Relaxed structures from a DFT study of the etch step (*Si)2(*SiH)SiH + I(g) → (*Si)2(*SiH)Si• + HI(g) (I• taking H) on Si(100)-(2×1), with one H on each dimer atom

They can include metastable forms, forms that only their symmetry keeps from distorting, and reference structures, such as a clean host or a free molecule. Many lattices were held, and may come from another functional. Learned potentials proposed many of the starting structures, and made any amorphous part.

A slab (24 H, 1 I and 56 Si atoms, net moment 1 μB), relaxed in r2SCAN+rVV10 with the first 32 atoms held:
81
Lattice="10.8715 0 0 0 10.8715 0 0 0 25" pbc="T T F"
H 0.806 0.806 6.005
H 6.239 0.804 6
H 1.912 1.912 6.005
H 7.35 1.914 6
H 3.524 3.524 6.005
H 8.957 3.522 6
H 4.63 4.63 6.005
H 10.068 4.632 6
H 0.804 6.239 6
H 6.242 6.242 6.005
H 7.348 7.348 6.005
H 1.914 7.35 6
H 3.522 8.957 6
H 8.959 8.959 6.005
H 4.632 10.068 6
H 10.066 10.066 6.005
Si 0 0 6.928
Si 5.436 0 6.928
Si 2.718 2.718 6.928
Si 8.154 2.718 6.928
Si 0 5.436 6.928
Si 5.436 5.436 6.928
Si 2.718 8.154 6.928
Si 8.154 8.154 6.928
Si 4.077 1.359 8.287
Si 9.513 1.359 8.287
Si 1.359 4.077 8.287
Si 6.795 4.077 8.287
Si 4.077 6.795 8.287
Si 9.513 6.795 8.287
Si 1.359 9.513 8.287
Si 6.795 9.513 8.287
Si 8.133 0.018 9.635
Si 10.853 2.739 9.635
Si 2.699 5.461 9.639
Si 0.036 8.127 9.64
Si 5.41 8.172 9.639
Si 2.744 10.835 9.64
Si 5.464 2.703 9.651
Si 8.169 5.408 9.651
Si 1.359 1.347 10.901
Si 4.072 4.097 10.94
Si 6.774 6.799 10.94
Si 9.524 9.512 10.901
Si 6.789 1.345 11.075
Si 9.526 4.082 11.075
Si 1.387 6.802 11.083
Si 4.069 9.485 11.083
Si 2.728 2.688 12.21
Si 8.183 8.143 12.21
Si 0.007 10.864 12.223
Si 5.428 5.443 12.287
Si 8.161 2.711 12.441
Si 0.037 5.439 12.461
Si 2.726 8.145 12.527
Si 5.432 10.834 12.46
Si 9.584 1.288 13.695
Si 4.002 1.389 13.694
Si 1.455 3.981 13.683
Si 6.741 4.13 13.715
Si 9.481 6.868 13.694
Si 6.889 9.416 13.682
Si 1.274 9.596 13.755
Si 4.057 6.814 14.069
Si 2.189 0.54 14.939
Si 0.491 2.232 14.906
Si 4.99 3.127 14.909
Si 7.743 5.882 14.91
Si 10.33 8.683 14.939
Si 8.638 10.38 14.905
Si 3.258 4.765 14.978
Si 6.104 7.614 14.978
H 0.113 2.631 16.293
H 5.374 2.733 16.296
H 8.137 5.498 16.296
I 2.9 7.966 16.315
H 8.24 10.759 16.292
H 2.554 0.254 16.352
H 2.84 4.897 16.397
H 5.971 8.033 16.397
H 10.616 8.319 16.352

A slab (24 H, 1 I and 56 Si atoms, net moment 1 μB), relaxed in r2SCAN+rVV10 with the first 32 atoms held:
81
Lattice="10.8715 0 0 0 10.8715 0 0 0 25" pbc="T T F"
H 0.806 0.806 6.005
H 6.239 0.804 6
H 1.912 1.912 6.005
H 7.35 1.914 6
H 3.524 3.524 6.005
H 8.957 3.522 6
H 4.63 4.63 6.005
H 10.068 4.632 6
H 0.804 6.239 6
H 6.242 6.242 6.005
H 7.348 7.348 6.005
H 1.914 7.35 6
H 3.522 8.957 6
H 8.959 8.959 6.005
H 4.632 10.068 6
H 10.066 10.066 6.005
Si 0 0 6.928
Si 5.436 0 6.928
Si 2.718 2.718 6.928
Si 8.154 2.718 6.928
Si 0 5.436 6.928
Si 5.436 5.436 6.928
Si 2.718 8.154 6.928
Si 8.154 8.154 6.928
Si 4.077 1.359 8.287
Si 9.513 1.359 8.287
Si 1.359 4.077 8.287
Si 6.795 4.077 8.287
Si 4.077 6.795 8.287
Si 9.513 6.795 8.287
Si 1.359 9.513 8.287
Si 6.795 9.513 8.287
Si 8.132 0.022 9.643
Si 5.46 2.693 9.642
Si 10.849 2.741 9.643
Si 8.177 5.412 9.64
Si 2.695 5.459 9.642
Si 0.023 8.131 9.641
Si 5.412 8.177 9.642
Si 2.741 10.85 9.642
Si 1.357 1.357 10.918
Si 4.079 4.077 10.914
Si 6.8 6.797 10.913
Si 9.515 9.511 10.917
Si 6.796 1.358 11.083
Si 9.51 4.076 11.08
Si 1.359 6.795 11.081
Si 4.075 9.513 11.08
Si 2.727 2.714 12.23
Si 5.442 5.434 12.224
Si 8.157 8.152 12.231
Si 0.003 10.866 12.235
Si 8.157 2.716 12.483
Si 10.864 5.442 12.478
Si 2.713 8.158 12.483
Si 5.437 10.866 12.48
Si 9.59 1.277 13.722
Si 4.001 1.424 13.724
Si 1.411 3.99 13.71
Si 6.726 4.156 13.72
Si 4.161 6.729 13.71
Si 9.435 6.873 13.73
Si 6.869 9.429 13.719
Si 1.278 9.585 13.735
Si 2.213 0.501 14.95
Si 0.507 2.201 14.944
Si 4.948 3.205 14.936
Si 3.244 4.901 14.855
Si 7.645 5.943 14.946
Si 5.943 7.645 14.947
Si 8.653 10.364 14.937
Si 10.357 8.664 14.954
H 2.593 0.131 16.343
H 0.134 2.596 16.333
H 5.294 2.861 16.344
H 2.849 5.336 16.327
H 8.018 5.56 16.338
H 5.563 8.029 16.335
H 8.269 10.748 16.327
H 10.713 8.297 16.352
I 2.471 6.783 17.762

A slab (24 H, 1 I and 56 Si atoms, net moment 1 μB), relaxed in r2SCAN+rVV10 with the first 32 atoms held:
81
Lattice="10.8715 0 0 0 10.8715 0 0 0 25" pbc="T T F"
H 0.806 0.806 6.005
H 6.239 0.804 6
H 1.912 1.912 6.005
H 7.35 1.914 6
H 3.524 3.524 6.005
H 8.957 3.522 6
H 4.63 4.63 6.005
H 10.068 4.632 6
H 0.804 6.239 6
H 6.242 6.242 6.005
H 7.348 7.348 6.005
H 1.914 7.35 6
H 3.522 8.957 6
H 8.959 8.959 6.005
H 4.632 10.068 6
H 10.066 10.066 6.005
Si 0 0 6.928
Si 5.436 0 6.928
Si 2.718 2.718 6.928
Si 8.154 2.718 6.928
Si 0 5.436 6.928
Si 5.436 5.436 6.928
Si 2.718 8.154 6.928
Si 8.154 8.154 6.928
Si 4.077 1.359 8.287
Si 9.513 1.359 8.287
Si 1.359 4.077 8.287
Si 6.795 4.077 8.287
Si 4.077 6.795 8.287
Si 9.513 6.795 8.287
Si 1.359 9.513 8.287
Si 6.795 9.513 8.287
Si 8.134 0.019 9.645
Si 5.454 2.697 9.646
Si 10.852 2.744 9.646
Si 8.182 5.415 9.646
Si 2.692 5.455 9.646
Si 0.021 8.125 9.646
Si 5.417 8.173 9.645
Si 2.738 10.853 9.646
Si 1.366 1.373 10.927
Si 4.063 4.07 10.927
Si 6.808 6.8 10.923
Si 9.508 9.5 10.923
Si 6.804 1.368 11.075
Si 9.534 4.096 11.085
Si 1.34 6.773 11.085
Si 4.068 9.503 11.075
Si 5.439 5.434 12.218
Si 0.002 10.869 12.218
Si 2.693 2.743 12.271
Si 8.177 8.131 12.263
Si 5.436 -0.001 12.458
Si 8.176 2.737 12.477
Si 2.699 8.132 12.478
Si 0.003 5.434 12.552
Si 9.604 1.294 13.701
Si 4.01 1.426 13.701
Si 6.735 4.165 13.702
Si 4.144 6.704 13.702
Si 6.863 9.444 13.7
Si 1.271 9.574 13.703
Si 9.447 6.862 13.843
Si 1.423 4.015 13.867
Si 2.248 0.454 14.924
Si 4.984 3.187 14.924
Si 5.897 7.678 14.923
Si 8.628 10.412 14.922
Si 0.536 2.127 14.987
Si 3.312 4.9 14.987
Si 7.575 5.97 14.98
Si 10.337 8.735 14.98
H 2.64 0.052 16.306
H 5.386 2.794 16.305
H 5.496 8.07 16.304
H 8.236 10.813 16.303
H 0.138 2.324 16.403
H 3.118 5.296 16.404
I 0.029 5.429 16.392
H 7.789 5.579 16.397
H 10.726 8.524 16.397

A slab (24 H, 1 I and 56 Si atoms, net moment 1 μB), relaxed in r2SCAN+rVV10 with the first 32 atoms held:
81
Lattice="10.8715 0 0 0 10.8715 0 0 0 25" pbc="T T F"
H 0.806 0.806 6.005
H 6.239 0.804 6
H 1.912 1.912 6.005
H 7.35 1.914 6
H 3.524 3.524 6.005
H 8.957 3.522 6
H 4.63 4.63 6.005
H 10.068 4.632 6
H 0.804 6.239 6
H 6.242 6.242 6.005
H 7.348 7.348 6.005
H 1.914 7.35 6
H 3.522 8.957 6
H 8.959 8.959 6.005
H 4.632 10.068 6
H 10.066 10.066 6.005
Si 0 0 6.928
Si 5.436 0 6.928
Si 2.718 2.718 6.928
Si 8.154 2.718 6.928
Si 0 5.436 6.928
Si 5.436 5.436 6.928
Si 2.718 8.154 6.928
Si 8.154 8.154 6.928
Si 4.077 1.359 8.287
Si 9.513 1.359 8.287
Si 1.359 4.077 8.287
Si 6.795 4.077 8.287
Si 4.077 6.795 8.287
Si 9.513 6.795 8.287
Si 1.359 9.513 8.287
Si 6.795 9.513 8.287
Si 8.133 0.022 9.64
Si 5.44 2.702 9.639
Si 10.849 2.745 9.642
Si 8.185 5.414 9.637
Si 2.694 5.453 9.649
Si 0.028 8.116 9.647
Si 5.412 8.181 9.64
Si 2.743 10.855 9.638
Si 1.374 1.376 10.913
Si 4.06 4.07 10.939
Si 6.806 6.8 10.9
Si 9.518 9.508 10.909
Si 6.777 1.358 11.058
Si 9.518 4.082 11.084
Si 1.355 6.771 11.103
Si 4.073 9.52 11.077
Si 0.027 0.005 12.206
Si 5.448 5.443 12.206
Si 8.16 8.154 12.228
Si 2.703 2.712 12.284
Si 8.118 2.738 12.441
Si 5.44 0.004 12.478
Si 10.868 5.41 12.534
Si 2.714 8.16 12.47
Si 9.494 1.226 13.582
Si 4.025 1.436 13.747
Si 6.714 4.168 13.713
Si 4.175 6.739 13.675
Si 9.434 6.879 13.734
Si 6.87 9.434 13.713
Si 1.279 9.598 13.713
Si 1.444 3.983 13.822
Si 3.27 4.987 14.927
Si 7.641 5.952 14.942
Si 5.938 7.651 14.93
Si 10.361 8.68 14.939
Si 8.654 10.376 14.922
Si 2.303 0.414 14.989
Si 4.942 3.251 14.955
Si 0.915 2.307 15.454
H 10.364 2.099 15.833
H 5.346 2.89 16.343
H 2.94 5.465 16.296
H 8.01 5.566 16.336
H 5.539 8.028 16.318
H 10.742 8.32 16.336
H 2.781 10.756 16.298
H 8.284 10.807 16.301
I 1.796 2.947 17.727

A slab (24 H, 1 I and 56 Si atoms, net moment 1 μB), relaxed in r2SCAN+rVV10 with the first 32 atoms held:
81
Lattice="10.8715 0 0 0 10.8715 0 0 0 25" pbc="T T F"
H 0.806 0.806 6.005
H 6.239 0.804 6
H 1.912 1.912 6.005
H 7.35 1.914 6
H 3.524 3.524 6.005
H 8.957 3.522 6
H 4.63 4.63 6.005
H 10.068 4.632 6
H 0.804 6.239 6
H 6.242 6.242 6.005
H 7.348 7.348 6.005
H 1.914 7.35 6
H 3.522 8.957 6
H 8.959 8.959 6.005
H 4.632 10.068 6
H 10.066 10.066 6.005
Si 0 0 6.928
Si 5.436 0 6.928
Si 2.718 2.718 6.928
Si 8.154 2.718 6.928
Si 0 5.436 6.928
Si 5.436 5.436 6.928
Si 2.718 8.154 6.928
Si 8.154 8.154 6.928
Si 4.077 1.359 8.287
Si 9.513 1.359 8.287
Si 1.359 4.077 8.287
Si 6.795 4.077 8.287
Si 4.077 6.795 8.287
Si 9.513 6.795 8.287
Si 1.359 9.513 8.287
Si 6.795 9.513 8.287
Si 8.132 0.022 9.643
Si 5.46 2.693 9.642
Si 10.849 2.741 9.642
Si 8.177 5.413 9.639
Si 2.694 5.459 9.643
Si 0.023 8.131 9.642
Si 5.411 8.177 9.642
Si 2.741 10.849 9.642
Si 1.357 1.357 10.917
Si 4.078 4.077 10.914
Si 6.798 6.798 10.912
Si 9.514 9.511 10.917
Si 6.795 1.357 11.082
Si 9.511 4.077 11.078
Si 1.359 6.796 11.082
Si 4.073 9.511 11.081
Si 2.725 2.714 12.23
Si 5.443 5.433 12.224
Si 8.155 8.153 12.23
Si 0.004 10.866 12.234
Si 8.159 2.716 12.479
Si 10.863 5.443 12.478
Si 2.711 8.157 12.486
Si 5.436 10.864 12.478
Si 9.588 1.278 13.718
Si 4 1.421 13.722
Si 1.41 3.99 13.71
Si 6.729 4.156 13.717
Si 4.161 6.727 13.711
Si 9.434 6.875 13.728
Si 6.866 9.429 13.719
Si 1.277 9.585 13.737
Si 0.503 2.201 14.945
Si 4.954 3.201 14.93
Si 3.249 4.894 14.85
Si 7.647 5.942 14.946
Si 5.943 7.642 14.948
Si 8.649 10.367 14.934
Si 2.211 0.502 14.951
Si 10.35 8.668 14.952
H 2.592 0.133 16.344
H 0.127 2.595 16.333
H 5.3 2.86 16.339
H 2.853 5.309 16.322
H 8.028 5.56 16.336
H 5.559 8.022 16.336
H 8.267 10.751 16.324
H 10.698 8.304 16.352
I 2.356 6.754 17.723

A slab (24 H, 1 I and 56 Si atoms, net moment 1 μB), relaxed in r2SCAN+rVV10 with the first 32 atoms held:
81
Lattice="10.8715 0 0 0 10.8715 0 0 0 25" pbc="T T F"
H 0.806 0.806 6.005
H 6.239 0.804 6
H 1.912 1.912 6.005
H 7.35 1.914 6
H 3.524 3.524 6.005
H 8.957 3.522 6
H 4.63 4.63 6.005
H 10.068 4.632 6
H 0.804 6.239 6
H 6.242 6.242 6.005
H 7.348 7.348 6.005
H 1.914 7.35 6
H 3.522 8.957 6
H 8.959 8.959 6.005
H 4.632 10.068 6
H 10.066 10.066 6.005
Si 0 0 6.928
Si 5.436 0 6.928
Si 2.718 2.718 6.928
Si 8.154 2.718 6.928
Si 0 5.436 6.928
Si 5.436 5.436 6.928
Si 2.718 8.154 6.928
Si 8.154 8.154 6.928
Si 4.077 1.359 8.287
Si 9.513 1.359 8.287
Si 1.359 4.077 8.287
Si 6.795 4.077 8.287
Si 4.077 6.795 8.287
Si 9.513 6.795 8.287
Si 1.359 9.513 8.287
Si 6.795 9.513 8.287
Si 8.135 0.02 9.645
Si 5.456 2.699 9.645
Si 10.852 2.737 9.645
Si 8.173 5.416 9.644
Si 2.697 5.463 9.646
Si 0.028 8.133 9.645
Si 5.407 8.175 9.645
Si 2.739 10.844 9.645
Si 1.354 1.346 10.924
Si 4.082 4.089 10.923
Si 6.782 6.79 10.922
Si 9.526 9.518 10.924
Si 6.786 1.351 11.074
Si 9.521 4.086 11.074
Si 1.379 6.815 11.085
Si 4.055 9.492 11.085
Si 2.717 2.719 12.219
Si 8.152 8.154 12.218
Si 5.413 5.459 12.262
Si 0.024 10.848 12.264
Si 8.154 2.718 12.459
Si 0.019 5.456 12.476
Si 5.415 10.853 12.474
Si 2.716 8.154 12.554
Si 9.581 1.291 13.698
Si 3.988 1.422 13.701
Si 1.447 4.015 13.702
Si 6.726 4.146 13.698
Si 9.448 6.883 13.701
Si 6.856 9.425 13.7
Si 4.144 6.726 13.845
Si 1.292 9.579 13.854
Si 0.472 2.262 14.922
Si 4.963 3.175 14.921
Si 7.694 5.91 14.922
Si 8.608 10.401 14.92
Si 2.183 0.587 14.982
Si 3.254 4.852 14.981
Si 6.017 7.62 14.979
Si 10.282 8.689 14.981
H 0.079 2.662 16.304
H 5.356 2.774 16.303
H 8.094 5.519 16.305
H 8.207 10.792 16.303
H 2.577 0.379 16.398
H 2.865 5.059 16.399
H 5.803 8.014 16.395
I 2.692 8.151 16.413
H 10.482 8.297 16.399
